Relaxed structures: F-43m InAs(110) on P3121 Te(10-10)

1 cell of InAs(110) on 1 of Te(10-10), with [1-10] along [1-210]; the film is strained by +3.8% and −2.3% in the plane and +0.2% along its normal. The learned potential PET-MAD placed the film on the substrate, for up to three pairs of terminations. DFT then relaxed up to 6 Å on each side of the interface, with the rest of the substrate held and the rest of the film rigid, and the same atoms of each slab alone.

The interface (11 As, 11 In and 18 Te atoms), relaxed in r2SCAN+rVV10:
40
Lattice="4.4666 0 0 0 5.9503 0 0 0 60.48" pbc="T T F"
Te 2.749 5.838 7.688
Te 1.069 1.902 8.601
Te 2.817 3.876 9.713
Te 0.573 5.936 11.609
Te 3.282 1.983 12.622
Te 0.592 3.967 13.648
Te 2.826 0 15.464
Te 1.048 1.983 16.49
Te 2.826 3.967 17.517
Te 0.592 0 19.332
Te 3.282 1.983 20.359
Te 0.592 3.967 21.385
Te 2.826 0 23.201
Te 1.048 1.983 24.227
Te 2.87 4.013 25.272
Te 0.727 0.144 27.015
Te 3.656 2.217 28.092
Te 1.045 4.504 29.342
In 3.997 1.863 30.949
As 1.749 0.468 31.072
As 3.851 3.436 33.096
In 1.609 4.888 33.206
As 1.642 0.474 35.331
In 3.876 1.924 35.274
As 3.871 3.425 37.454
In 1.639 4.88 37.455
As 1.638 0.45 39.61
In 3.872 1.905 39.611
As 3.871 3.425 41.766
In 1.639 4.88 41.766
As 1.638 0.45 43.922
In 3.872 1.905 43.922
As 3.871 3.425 46.078
In 1.639 4.88 46.078
In 3.874 1.888 48.202
As 1.64 0.423 48.251
As 3.871 3.437 50.361
In 1.64 4.888 50.461
In 3.869 1.471 52.074
As 1.635 0.232 52.779

The strained slab of F-43m InAs(110) alone (11 As and 11 In atoms), relaxed in r2SCAN+rVV10:
22
Lattice="4.4666 0 0 0 5.9503 0 0 0 35.84" pbc="T T F"
As 1.625 0.205 6.898
In 3.858 1.43 7.612
In 1.626 4.861 9.214
As 3.859 3.403 9.327
As 1.627 0.393 11.431
In 3.86 1.854 11.482
As 3.86 3.395 13.608
In 1.628 4.85 13.608
As 1.627 0.42 15.764
In 3.861 1.875 15.764
As 3.86 3.395 17.92
In 1.628 4.85 17.92
As 1.627 0.42 20.076
In 3.861 1.875 20.076
As 3.86 3.395 22.231
In 1.628 4.85 22.232
As 1.628 0.393 24.405
In 3.863 1.858 24.356
As 3.86 3.408 26.514
In 1.628 4.859 26.614
In 3.858 1.441 28.227
As 1.624 0.202 28.932
